Relaxed structures from a DFT study of I on Ge's site in GeSi3 (P-4m2)

They can include metastable forms and reference structures, such as a clean host or a free molecule. Learned potentials proposed many of the starting structures, and made any amorphous part.

A periodic cell (Ge23ISi72, charge +2, atomic moments summing to 0.3 μB), relaxed in r2SCAN:
96
Lattice="7.7711 0 -10.9852 3.8855 11.6566 -5.4926 7.7711 3.8855 10.9852" pbc="T T T"
Si 9.709 7.75 -12.368
Si 9.711 11.659 -12.367
Si 13.585 11.657 -12.365
Ge 11.652 7.777 -10.973
Ge 11.648 11.658 -10.969
Si 11.657 5.832 -9.579
Si 7.771 5.851 -9.564
Si 7.791 9.709 -9.598
Si 11.655 9.715 -9.574
Si 15.512 13.593 -9.599
Si 7.766 2.266 -9.35
Si 9.764 1.955 -8.188
Si 9.719 5.833 -8.237
Si 9.713 9.713 -8.235
Si 13.596 9.717 -8.232
Si 6.156 11.663 -7.14
Si 5.825 3.909 -6.878
Si 9.719 3.912 -6.868
Si 5.844 7.766 -6.891
Si 9.71 7.773 -6.897
Si 13.596 7.773 -6.9
Si 9.744 11.658 -6.901
Si 13.598 11.657 -6.895
Ge 7.769 3.882 -5.483
Ge 11.669 3.892 -5.482
Ge 7.778 7.76 -5.489
Ge 11.653 7.786 -5.506
Ge 15.533 11.647 -5.49
Ge 7.828 11.659 -5.459
Ge 11.67 11.657 -5.482
Si 3.908 1.95 -4.107
Si 7.767 1.944 -4.082
Si 3.886 5.808 -4.073
Si 7.773 5.823 -4.085
Si 11.631 5.846 -4.106
Si 7.775 9.697 -4.092
Si 11.648 9.713 -4.091
Si 15.533 9.707 -4.088
Si 11.65 13.6 -4.089
Si 15.521 13.581 -4.091
Si 3.877 9.384 -3.847
Si 13.589 5.888 -2.789
Si 13.59 9.726 -2.752
Si 17.475 9.72 -2.753
Si 5.828 1.948 -2.738
Si 9.707 1.942 -2.738
Si 5.833 5.832 -2.743
Si 9.71 5.836 -2.738
Si 5.876 9.704 -2.694
Si 9.711 9.715 -2.742
Si 13.585 13.602 -2.741
Si 17.422 13.59 -2.699
Si 13.294 3.889 -1.62
Si 1.955 3.901 -1.399
Si 5.825 3.891 -1.404
Si 9.678 3.888 -1.408
Si 5.833 7.75 -1.371
Si 9.705 7.775 -1.4
Si 13.574 7.792 -1.402
Si 9.704 11.659 -1.41
Si 13.591 11.66 -1.405
Ge 3.89 3.898 0.001
Ge 7.751 3.886 0.012
Ge 11.594 3.888 0.037
Ge 7.779 7.769 0.019
Ge 11.641 7.785 0.002
Ge 15.534 7.833 -0.035
Ge 7.77 11.646 -0.004
Ge 11.646 11.652 -0.01
Ge 15.53 11.654 -0.004
Si 3.892 1.963 1.401
Si 7.764 5.825 1.408
Si 11.633 5.85 1.403
Si 7.761 9.714 1.408
Si 11.648 9.723 1.404
Si 11.651 13.602 1.375
Si 5.826 5.831 2.749
Si 9.707 9.712 2.741
Si 13.59 9.716 2.742
Si 9.703 13.547 2.7
Si 13.601 13.549 2.697
Si 5.828 1.946 2.75
Si 9.699 5.832 2.754
Si 13.538 5.839 2.79
Si 5.824 3.89 4.086
Si 9.713 3.888 4.086
Si 9.708 7.776 4.088
Si 9.694 11.646 4.092
Ge 7.767 3.889 5.479
Ge 11.644 3.886 5.495
Ge 7.765 7.78 5.483
Ge 11.647 7.777 5.488
Ge 11.653 11.599 5.459
Si 7.767 5.831 6.871
Si 9.719 5.89 8.188
I 7.768 3.885 10.978

A periodic cell (Ge11ISi36, charge +1), relaxed in r2SCAN:
48
Lattice="-3.8855 -7.7711 -5.4926 3.8855 -7.7711 5.4926 -7.7711 3.8855 5.4926" pbc="T T T"
Si -5.852 -5.813 -2.704
Si -1.957 -11.688 -1.412
Si -5.805 -7.767 -1.398
Si -1.939 -7.775 -1.381
Si -5.808 -3.86 -1.39
Si -1.952 -3.854 -1.393
Ge -3.883 -11.655 0
Ge -3.875 -7.761 0.018
Ge -7.74 -3.886 0.049
Ge -3.875 -3.878 0.028
Si -3.854 -9.72 1.39
Si -0.001 -9.716 1.387
Si -7.759 -5.858 1.396
Si -3.873 -5.824 1.413
Si -0.005 -5.84 1.392
Si -7.77 -1.913 1.397
Si -3.891 -1.94 1.418
Si 0.019 -13.333 1.579
Si 0.012 -2.206 1.567
Si -5.824 -9.678 2.702
Si -5.822 -5.831 2.744
Si -5.831 -1.946 2.745
Si -1.924 -9.709 2.752
Si -9.662 -5.841 2.791
Si -1.929 -5.834 2.756
Si -9.659 -1.932 2.81
Si -1.974 -1.947 2.786
Si 1.119 -7.765 3.482
Si -5.603 -11.667 3.916
Si -5.833 -7.773 4.08
Si -1.956 -7.774 4.088
Si -5.839 -3.888 4.066
Si -1.944 -3.905 4.101
Si -5.817 -0.009 4.075
Ge -7.791 -7.745 5.44
Ge -7.772 -0.033 5.447
Ge -3.906 -7.773 5.471
Ge -0.055 -7.775 5.541
I 3.798 -7.759 5.461
Ge -7.752 -3.889 5.494
Ge -3.901 -3.89 5.48
Ge -3.875 -0.005 5.473
Si -3.897 -5.844 6.861
Si 0.014 -5.817 6.888
Si -3.885 -1.941 6.86
Si -5.832 -5.89 8.172
Si -1.947 -5.876 8.193
Si -5.827 -1.873 8.158

A periodic cell (Ge11ISi36, atomic moments summing to 0.4 μB), relaxed in r2SCAN:
48
Lattice="-3.8855 -7.7711 -5.4926 3.8855 -7.7711 5.4926 -7.7711 3.8855 5.4926" pbc="T T T"
Si -1.88 -9.76 -2.659
Si -5.866 -5.905 -2.689
Si -1.898 -11.712 -1.374
Si -5.817 -7.83 -1.375
Si -1.892 -7.791 -1.386
Si -5.772 -3.943 -1.421
Si -1.939 -3.914 -1.369
Ge -3.85 -11.689 0.003
Ge -7.756 -7.8 0.03
Ge -3.844 -7.774 -0.009
Ge -7.693 -3.905 0.05
Ge -3.869 -3.921 0.039
Ge 0.007 -3.849 0.015
Si -3.811 -9.725 1.36
Si 0.025 -9.709 1.378
Si -7.763 -5.864 1.427
Si -3.867 -5.854 1.423
Si 0.01 -5.802 1.371
Si -7.759 -1.955 1.41
Si -3.871 -1.987 1.431
Si 0.013 -2.197 1.668
Si 0.008 -12.792 2.041
Si -1.893 -9.773 2.742
Si -5.755 -9.697 2.673
Si -1.911 -5.86 2.749
Si -5.808 -5.859 2.755
Si -9.631 -1.958 2.815
Si -5.817 -1.969 2.759
Si -1.971 -2.011 2.831
Si -5.506 -11.687 3.854
Si 1.773 -7.824 3.882
Si -5.792 -7.808 4.076
Si -1.912 -7.822 4.065
Si -1.932 -3.955 4.126
Si -5.806 -3.914 4.085
Si -5.813 -0.034 4.117
I -7.682 -11.416 5.311
Ge -7.72 -7.755 5.481
Ge -3.851 -7.806 5.487
Ge 0.027 -7.829 5.507
Ge -7.727 -3.865 5.509
Ge -3.875 -3.936 5.511
Si -3.871 -5.875 6.891
Si 0.043 -5.873 6.867
Si -3.86 -1.986 6.89
Si -5.812 -5.929 8.211
Si -1.9 -5.922 8.195
Si -5.82 -1.933 8.194

A periodic cell (Ge11ISi36, atomic moments summing to 0.4 μB), relaxed in r2SCAN:
48
Lattice="-3.8855 -7.7711 -5.4926 3.8855 -7.7711 5.4926 -7.7711 3.8855 5.4926" pbc="T T T"
Si -1.901 -9.754 -2.682
Si -5.905 -5.861 -2.682
Si -1.898 -5.802 -2.676
Si -1.963 -11.721 -1.409
Si -5.839 -7.806 -1.395
Si -1.929 -7.773 -1.414
Si -5.801 -3.902 -1.416
Si -1.955 -3.855 -1.403
Ge -3.872 -7.775 -0.01
Ge -7.712 -3.883 0.03
Ge -3.878 -3.903 0.009
I -11.379 -3.801 0.237
Si -0.021 -9.733 1.326
Si -3.863 -9.726 1.376
Si -7.783 -5.85 1.397
Si -3.884 -5.837 1.399
Si -0.019 -5.798 1.353
Si -3.91 -1.966 1.392
Si -7.806 -1.932 1.392
Si 0.008 -2.175 1.579
Si -0.034 -12.862 1.932
Si -5.822 -9.71 2.682
Si -1.922 -9.746 2.725
Si -5.83 -5.84 2.727
Si -1.933 -5.847 2.734
Si -5.852 -1.96 2.732
Si -1.995 -1.974 2.776
Si 1.67 -7.813 3.82
Si -5.546 -11.695 3.867
Si -5.839 -7.793 4.042
Si -1.957 -7.803 4.057
Si -5.836 -3.899 4.058
Si -1.941 -3.922 4.09
Si -5.838 -0.022 4.073
Ge -7.779 -7.77 5.413
Ge -3.909 -7.789 5.457
Ge -0.019 -7.809 5.474
Ge -7.756 -3.862 5.487
Ge -3.897 -3.9 5.471
Ge -0.002 -3.906 5.497
Ge -7.788 0.027 5.454
Ge -3.904 -0.018 5.494
Si -3.907 -5.849 6.844
Si 0.009 -5.867 6.858
Si -3.905 -1.968 6.871
Si -5.862 -5.882 8.147
Si -1.946 -5.899 8.166
Si -5.864 -1.941 8.173

A periodic cell (Ge11ISi36, charge +3), relaxed in HSE06:
48
Lattice="-3.8855 -7.7711 -5.4926 3.8855 -7.7711 5.4926 -7.7711 3.8855 5.4926" pbc="T T T"
Si -5.88 -5.836 -2.702
Si -1.965 -11.671 -1.385
Si -5.816 -7.773 -1.374
Si -1.95 -7.772 -1.374
Si -5.806 -3.864 -1.404
Si -1.967 -3.875 -1.384
Ge -3.883 -7.759 0.016
Ge -3.892 -3.9 0.021
Ge -7.72 -3.89 0.051
Si -3.866 -9.71 1.38
Si -0.02 -9.694 1.389
Si -7.756 -5.856 1.395
Si -3.891 -5.832 1.409
Si -0.026 -5.846 1.39
Si -3.903 -1.961 1.394
Si -7.754 -1.919 1.387
Si 0.006 -13.319 1.608
Si -0.004 -2.228 1.612
Si -5.829 -9.658 2.697
Si -1.947 -9.709 2.743
Si -5.828 -5.823 2.748
Si -1.951 -5.824 2.742
Si -5.834 -1.946 2.749
Si -9.652 -5.822 2.791
Si -9.644 -1.952 2.791
Si -2.006 -1.933 2.786
Si -5.531 -11.655 3.876
Si 1.654 -7.774 3.876
Si -5.807 -7.761 4.084
Si -1.962 -7.767 4.065
Si -5.833 -3.886 4.076
Si -1.943 -3.903 4.091
Si -5.803 -0.012 4.089
Ge -3.882 -7.766 5.488
Ge -0.057 -7.781 5.528
Ge -7.763 -7.725 5.45
Ge -7.759 -3.884 5.48
Ge -3.897 -3.886 5.467
Ge -0.015 -3.873 5.492
Ge -7.764 -0.046 5.451
Ge -3.881 -0.007 5.497
Si -3.881 -5.816 6.854
Si 0.014 -5.814 6.862
Si -3.884 -1.962 6.858
Si -5.822 -5.884 8.184
Si -1.943 -5.885 8.192
Si -5.828 -1.891 8.184
I -3.887 -3.888 10.964

A periodic cell (Ge11ISi36, charge +2, net moment 1 μB), relaxed in HSE06:
48
Lattice="-3.8855 -7.7711 -5.4926 3.8855 -7.7711 5.4926 -7.7711 3.8855 5.4926" pbc="T T T"
Si -5.89 -5.821 -2.692
Si -1.957 -11.666 -1.383
Si -5.821 -7.77 -1.385
Si -1.935 -7.762 -1.394
Si -5.815 -3.863 -1.392
Si -1.958 -3.874 -1.377
Ge -3.898 -11.642 0.002
Ge -3.87 -7.751 -0.006
Ge -7.735 -3.881 0.04
Ge -3.887 -3.894 0.019
Si -3.86 -9.693 1.37
Si -0.01 -9.697 1.387
Si -7.769 -5.848 1.391
Si -3.888 -5.829 1.402
Si -0.014 -5.836 1.387
Si -3.903 -1.958 1.394
Si -7.769 -1.915 1.387
Si -0.016 -13.261 1.644
Si -0.021 -2.262 1.638
Si -5.815 -9.654 2.677
Si -1.94 -9.712 2.741
Si -5.831 -5.825 2.739
Si -1.944 -5.818 2.74
Si -5.839 -1.948 2.744
Si -9.664 -5.828 2.79
Si -9.657 -1.93 2.789
Si -2.013 -1.944 2.796
Si -5.494 -11.658 3.811
Si 1.709 -7.776 3.888
Si -5.816 -7.765 4.075
Si -1.947 -7.767 4.062
Si -5.828 -3.889 4.073
Si -1.951 -3.9 4.101
Si -5.813 -0.011 4.081
I -7.73 -11.653 5.466
Ge -3.881 -7.769 5.472
Ge -0.026 -7.782 5.513
Ge -7.763 -7.726 5.457
Ge -7.752 -3.879 5.486
Ge -3.899 -3.893 5.482
Ge -7.763 -0.035 5.46
Ge -3.885 -0.004 5.49
Si -3.884 -5.833 6.856
Si 0.015 -5.821 6.859
Si -3.883 -1.955 6.859
Si -5.818 -5.885 8.189
Si -1.935 -5.891 8.175
Si -5.821 -1.891 8.19

A periodic cell (Ge11ISi36, charge +1), relaxed in HSE06:
48
Lattice="-3.8855 -7.7711 -5.4926 3.8855 -7.7711 5.4926 -7.7711 3.8855 5.4926" pbc="T T T"
Si -1.919 -9.714 -2.711
Si -5.913 -5.819 -2.698
Si -1.981 -11.658 -1.396
Si -5.841 -7.767 -1.394
Si -1.931 -7.76 -1.409
Si -5.835 -3.874 -1.394
Si -1.981 -3.885 -1.383
Ge -3.873 -7.754 -0.024
Ge -7.758 -3.875 0.027
Ge -3.904 -3.898 0.019
Si -3.875 -9.686 1.371
Si -0.017 -9.721 1.381
Si -7.796 -5.846 1.38
Si -3.904 -5.835 1.394
Si -0.022 -5.829 1.379
Si -3.923 -1.962 1.39
Si -7.794 -1.909 1.378
Si -0.046 -13.237 1.657
Si -0.054 -2.313 1.673
Si -1.949 -9.722 2.737
Si -5.83 -9.649 2.663
Si -5.852 -5.82 2.727
Si -1.956 -5.814 2.731
Si -5.86 -1.953 2.737
Si -9.682 -1.929 2.777
Si -2.039 -1.946 2.797
Si -5.466 -11.654 3.748
Si 1.734 -7.779 3.892
Si -1.942 -7.769 4.049
Si -5.844 -7.761 4.062
Si -5.834 -3.891 4.072
Si -1.97 -3.895 4.094
Si -5.845 -0.014 4.072
Ge -3.892 -7.771 5.446
Ge -7.791 -7.745 5.449
I -7.706 -11.66 5.454
Ge -0.013 -7.783 5.505
Ge -7.754 -3.888 5.496
Ge -3.906 -3.903 5.49
Ge -0.032 -3.867 5.495
Ge -7.791 -0.027 5.458
Ge -3.909 -0.008 5.479
Si -3.906 -5.852 6.853
Si -0.012 -5.821 6.859
Si -3.903 -1.953 6.855
Si -5.829 -5.89 8.193
Si -1.956 -5.894 8.169
Si -5.834 -1.895 8.192

A periodic cell (Ge11ISi36, net moment 1 μB), relaxed in HSE06:
48
Lattice="-3.8855 -7.7711 -5.4926 3.8855 -7.7711 5.4926 -7.7711 3.8855 5.4926" pbc="T T T"
Si -1.918 -9.741 -2.709
Si -5.898 -5.82 -2.708
Si -1.996 -11.69 -1.417
Si -5.833 -7.767 -1.398
Si -1.93 -7.767 -1.428
Si -5.817 -3.877 -1.406
Si -1.973 -3.866 -1.39
Ge -0.05 -11.666 -0.065
Ge -3.861 -7.762 -0.023
Ge -7.74 -3.877 -0.005
Ge -3.892 -3.896 0.014
I -11.426 -3.875 0.168
Si -0.019 -9.747 1.344
Si -0.022 -5.818 1.35
Si -3.874 -9.695 1.378
Si -7.804 -5.842 1.364
Si -3.892 -5.836 1.391
Si -3.917 -1.957 1.385
Si -7.806 -1.917 1.363
Si -0.026 -13.295 1.621
Si -0.044 -2.274 1.646
Si -5.837 -9.655 2.656
Si -1.932 -9.72 2.73
Si -5.855 -5.822 2.712
Si -1.94 -5.824 2.73
Si -5.863 -1.952 2.721
Si -2.029 -1.951 2.793
Si -9.678 -1.915 2.788
Si -5.476 -11.649 3.746
Si 1.513 -7.793 3.713
Si -5.867 -7.764 4.052
Si -1.947 -7.776 4.056
Si -5.843 -3.892 4.053
Si -1.972 -3.898 4.09
Si -5.852 -0.009 4.054
Ge -3.913 -7.774 5.431
Ge -7.797 -0.004 5.446
Ge -0.021 -7.785 5.496
Ge -7.76 -3.895 5.484
Ge -3.914 -3.906 5.478
Ge -0.034 -3.876 5.495
Ge -3.911 -0.01 5.465
Si -3.919 -5.857 6.839
Si -3.91 -1.955 6.844
Si -0.014 -5.828 6.862
Si -5.855 -5.903 8.155
Si -1.964 -5.882 8.16
Si -5.856 -1.9 8.156

A periodic cell (Ge11ISi36, charge -1), relaxed in HSE06:
48
Lattice="-3.8855 -7.7711 -5.4926 3.8855 -7.7711 5.4926 -7.7711 3.8855 5.4926" pbc="T T T"
I -3.774 -7.765 -5.336
Si -1.913 -9.741 -2.698
Si -5.869 -5.807 -2.686
Si -1.904 -5.803 -2.687
Si -1.991 -11.682 -1.411
Si -5.802 -7.763 -1.386
Si -1.907 -7.766 -1.413
Si -5.819 -3.869 -1.382
Si -1.967 -3.863 -1.384
Ge -0.055 -11.656 -0.05
Ge -3.903 -11.65 0.028
Ge -3.834 -7.759 0.005
Ge -7.751 -3.871 0.017
Ge -3.883 -3.886 0.031
Si -3.855 -9.7 1.408
Si 0.012 -9.737 1.384
Si -7.788 -5.837 1.387
Si -3.864 -5.826 1.413
Si 0.009 -5.828 1.385
Si -7.799 -1.911 1.387
Si -3.898 -1.95 1.412
Si -0.011 -13.323 1.594
Si -0.033 -2.263 1.629
Si -5.826 -9.643 2.671
Si -5.834 -5.822 2.732
Si -5.85 -1.944 2.737
Si -1.907 -9.713 2.76
Si -1.91 -5.833 2.762
Si -2.005 -1.958 2.817
Si 1.021 -7.778 3.379
Si -5.47 -11.64 3.751
Si -5.863 -7.76 4.08
Si -1.899 -7.776 4.093
Si -5.838 -3.883 4.063
Si -1.96 -3.901 4.117
Si -5.839 0.002 4.066
Ge -3.897 -7.775 5.441
Ge 0.027 -7.785 5.533
Ge -7.741 -3.895 5.51
Ge -3.909 -3.904 5.499
Ge -7.792 -0.014 5.453
Ge -3.887 -0.001 5.471
Si -3.913 -5.862 6.857
Si 0.008 -5.829 6.894
Si -3.901 -1.94 6.855
Si -5.83 -5.893 8.19
Si -1.949 -5.871 8.169
Si -5.828 -1.881 8.178

A periodic cell (Ge11ISi36, charge +3), relaxed in DD-RSH-CAM:
48
Lattice="-3.8855 -7.7711 -5.4926 3.8855 -7.7711 5.4926 -7.7711 3.8855 5.4926" pbc="T T T"
Si -5.889 -5.838 -2.697
Si -1.965 -11.665 -1.385
Si -5.82 -7.772 -1.369
Si -1.943 -7.775 -1.367
Si -5.81 -3.864 -1.407
Si -1.97 -3.88 -1.395
Ge -3.882 -7.763 0.016
Ge -3.893 -3.902 0.018
Ge -7.724 -3.892 0.056
Si -3.866 -9.71 1.387
Si -0.022 -9.699 1.397
Si -7.757 -5.859 1.399
Si -3.89 -5.835 1.407
Si -0.028 -5.843 1.393
Si -3.902 -1.966 1.399
Si -7.752 -1.92 1.394
Si -0.003 -13.332 1.61
Si -0.009 -2.216 1.616
Si -5.832 -9.656 2.697
Si -5.827 -5.826 2.743
Si -1.953 -5.821 2.74
Si -1.948 -9.706 2.75
Si -9.653 -5.818 2.79
Si -9.648 -1.963 2.786
Si -5.832 -1.948 2.752
Si -2.008 -1.926 2.79
Si -5.522 -11.652 3.867
Si 1.654 -7.77 3.87
Si -5.805 -7.759 4.081
Si -1.956 -7.761 4.067
Si -5.831 -3.891 4.069
Si -1.938 -3.902 4.085
Si -5.808 -0.013 4.086
Ge -3.88 -7.769 5.49
Ge -0.05 -7.784 5.533
Ge -7.759 -7.732 5.452
Ge -7.748 -3.887 5.485
Ge -3.895 -3.881 5.461
Ge -0.018 -3.867 5.492
Ge -7.768 -0.038 5.452
Ge -3.887 -0.008 5.498
Si -3.877 -5.814 6.85
Si 0.011 -5.81 6.861
Si -3.885 -1.963 6.86
Si -5.818 -5.883 8.181
Si -1.943 -5.884 8.193
Si -5.828 -1.885 8.183
I -3.875 -3.891 10.948

A periodic cell (Ge11ISi36, charge +2, net moment 1 μB), relaxed in DD-RSH-CAM:
48
Lattice="-3.8855 -7.7711 -5.4926 3.8855 -7.7711 5.4926 -7.7711 3.8855 5.4926" pbc="T T T"
Si -5.899 -5.826 -2.692
Si -1.96 -11.66 -1.384
Si -5.821 -7.769 -1.382
Si -1.923 -7.761 -1.389
Si -5.819 -3.868 -1.395
Si -1.966 -3.877 -1.383
Ge -3.9 -11.637 0.004
Ge -3.866 -7.753 -0.007
Ge -7.737 -3.883 0.048
Ge -3.891 -3.897 0.021
Si -3.859 -9.692 1.377
Si -0.011 -9.699 1.395
Si -7.769 -5.853 1.396
Si -3.888 -5.832 1.404
Si -0.016 -5.827 1.39
Si -3.909 -1.962 1.398
Si -7.769 -1.913 1.389
Si -0.021 -13.26 1.65
Si -0.023 -2.254 1.642
Si -5.818 -9.656 2.677
Si -1.94 -9.716 2.745
Si -5.83 -5.829 2.738
Si -1.945 -5.818 2.738
Si -5.842 -1.953 2.746
Si -9.664 -5.822 2.792
Si -9.658 -1.936 2.788
Si -2.018 -1.937 2.795
Si -5.485 -11.662 3.804
Si 1.707 -7.774 3.881
Si -5.813 -7.767 4.071
Si -1.939 -7.767 4.055
Si -5.823 -3.894 4.069
Si -1.945 -3.899 4.092
Si -5.815 -0.018 4.08
I -7.72 -11.65 5.456
Ge -3.874 -7.771 5.467
Ge -0.021 -7.783 5.518
Ge -7.761 -7.725 5.455
Ge -7.74 -3.877 5.493
Ge -3.892 -3.889 5.477
Ge -7.768 -0.024 5.456
Ge -3.888 -0.005 5.491
Si -3.886 -5.834 6.85
Si 0.008 -5.816 6.862
Si -3.886 -1.954 6.86
Si -5.815 -5.886 8.189
Si -1.943 -5.898 8.176
Si -5.822 -1.885 8.191

A periodic cell (Ge11ISi36, charge +1), relaxed in DD-RSH-CAM:
48
Lattice="-3.8855 -7.7711 -5.4926 3.8855 -7.7711 5.4926 -7.7711 3.8855 5.4926" pbc="T T T"
Si -1.92 -9.712 -2.712
Si -5.914 -5.822 -2.698
Si -1.983 -11.657 -1.401
Si -5.841 -7.767 -1.397
Si -1.928 -7.759 -1.413
Si -5.836 -3.875 -1.4
Si -1.985 -3.886 -1.389
Ge -3.871 -7.753 -0.023
Ge -7.758 -3.876 0.03
Ge -3.906 -3.899 0.02
Si -3.875 -9.685 1.378
Si -0.016 -9.723 1.387
Si -7.797 -5.848 1.385
Si -3.904 -5.835 1.401
Si -0.021 -5.827 1.384
Si -3.925 -1.962 1.395
Si -7.794 -1.907 1.382
Si -0.047 -13.242 1.658
Si -0.055 -2.309 1.674
Si -1.948 -9.723 2.738
Si -5.832 -9.649 2.664
Si -5.852 -5.819 2.726
Si -1.955 -5.813 2.731
Si -5.861 -1.954 2.738
Si -9.682 -1.931 2.776
Si -2.04 -1.943 2.796
Si -5.467 -11.654 3.746
Si 1.738 -7.779 3.889
Si -1.939 -7.768 4.042
Si -5.844 -7.761 4.056
Si -5.832 -3.892 4.066
Si -1.968 -3.893 4.087
Si -5.847 -0.014 4.066
Ge -3.89 -7.77 5.444
Ge -7.792 -7.748 5.447
I -7.703 -11.66 5.455
Ge -0.01 -7.784 5.507
Ge -7.75 -3.889 5.498
Ge -3.904 -3.903 5.489
Ge -0.033 -3.866 5.497
Ge -7.793 -0.025 5.455
Ge -3.911 -0.009 5.478
Si -3.906 -5.853 6.856
Si -0.014 -5.821 6.864
Si -3.903 -1.953 6.859
Si -5.827 -5.89 8.194
Si -1.959 -5.893 8.171
Si -5.832 -1.894 8.193

A periodic cell (Ge11ISi36, net moment 1 μB), relaxed in DD-RSH-CAM:
48
Lattice="-3.8855 -7.7711 -5.4926 3.8855 -7.7711 5.4926 -7.7711 3.8855 5.4926" pbc="T T T"
Si -1.919 -9.738 -2.709
Si -5.897 -5.823 -2.708
Si -1.998 -11.687 -1.42
Si -5.832 -7.767 -1.402
Si -1.927 -7.767 -1.43
Si -5.818 -3.878 -1.412
Si -1.975 -3.868 -1.394
Ge -0.048 -11.668 -0.067
Ge -3.86 -7.761 -0.021
Ge -7.742 -3.877 -0.002
Ge -3.894 -3.897 0.016
I -11.454 -3.875 0.148
Si -3.873 -9.695 1.386
Si -0.016 -9.749 1.35
Si -7.805 -5.844 1.369
Si -3.892 -5.837 1.398
Si -0.02 -5.817 1.356
Si -3.918 -1.959 1.392
Si -7.807 -1.915 1.367
Si -0.026 -13.299 1.622
Si -0.044 -2.269 1.645
Si -5.84 -9.655 2.658
Si -1.929 -9.721 2.731
Si -5.856 -5.821 2.711
Si -1.938 -5.823 2.73
Si -5.865 -1.953 2.721
Si -9.678 -1.918 2.788
Si -2.028 -1.948 2.792
Si -5.482 -11.649 3.747
Si 1.513 -7.793 3.708
Si -5.866 -7.763 4.046
Si -1.941 -7.775 4.049
Si -5.843 -3.892 4.046
Si -5.853 -0.01 4.048
Si -1.97 -3.896 4.083
Ge -3.909 -7.774 5.429
Ge -7.796 -0.003 5.444
Ge -0.017 -7.786 5.501
Ge -7.756 -3.896 5.487
Ge -3.913 -3.905 5.476
Ge -0.035 -3.874 5.498
Ge -3.912 -0.012 5.464
Si -3.918 -5.857 6.841
Si -3.91 -1.955 6.847
Si -0.015 -5.827 6.87
Si -5.85 -5.904 8.158
Si -1.967 -5.882 8.162
Si -5.852 -1.897 8.159

A periodic cell (Ge11ISi36, charge -1), relaxed in DD-RSH-CAM:
48
Lattice="-3.8855 -7.7711 -5.4926 3.8855 -7.7711 5.4926 -7.7711 3.8855 5.4926" pbc="T T T"
I -3.795 -7.766 -5.353
Si -1.913 -9.74 -2.697
Si -5.867 -5.809 -2.686
Si -1.903 -5.805 -2.686
Si -1.994 -11.681 -1.416
Si -5.801 -7.762 -1.39
Si -1.905 -7.767 -1.416
Si -5.82 -3.87 -1.388
Si -1.97 -3.864 -1.389
Ge -0.055 -11.66 -0.053
Ge -3.904 -11.648 0.032
Ge -3.833 -7.758 0.007
Ge -7.752 -3.873 0.019
Ge -3.885 -3.887 0.033
Si -3.854 -9.699 1.416
Si 0.013 -9.742 1.387
Si -7.789 -5.84 1.392
Si -3.862 -5.827 1.421
Si 0.01 -5.823 1.387
Si -3.898 -1.95 1.418
Si -7.8 -1.91 1.391
Si -0.009 -13.328 1.595
Si -0.031 -2.257 1.628
Si -5.829 -9.643 2.673
Si -5.834 -5.821 2.731
Si -5.85 -1.945 2.737
Si -1.904 -9.713 2.761
Si -1.907 -5.833 2.764
Si -2.003 -1.954 2.816
Si 1.024 -7.777 3.377
Si -5.477 -11.641 3.752
Si -5.862 -7.759 4.074
Si -1.895 -7.775 4.09
Si -5.839 -3.883 4.056
Si -1.958 -3.9 4.111
Si -5.839 0.001 4.059
Ge -3.894 -7.775 5.44
Ge -7.792 -0.011 5.449
Ge 0.034 -7.785 5.538
Ge -7.738 -3.895 5.514
Ge -3.909 -3.903 5.496
Ge -3.888 -0.002 5.47
Si -3.914 -5.862 6.859
Si 0.007 -5.827 6.902
Si -3.901 -1.941 6.859
Si -5.827 -5.893 8.192
Si -1.953 -5.871 8.17
Si -5.827 -1.879 8.18
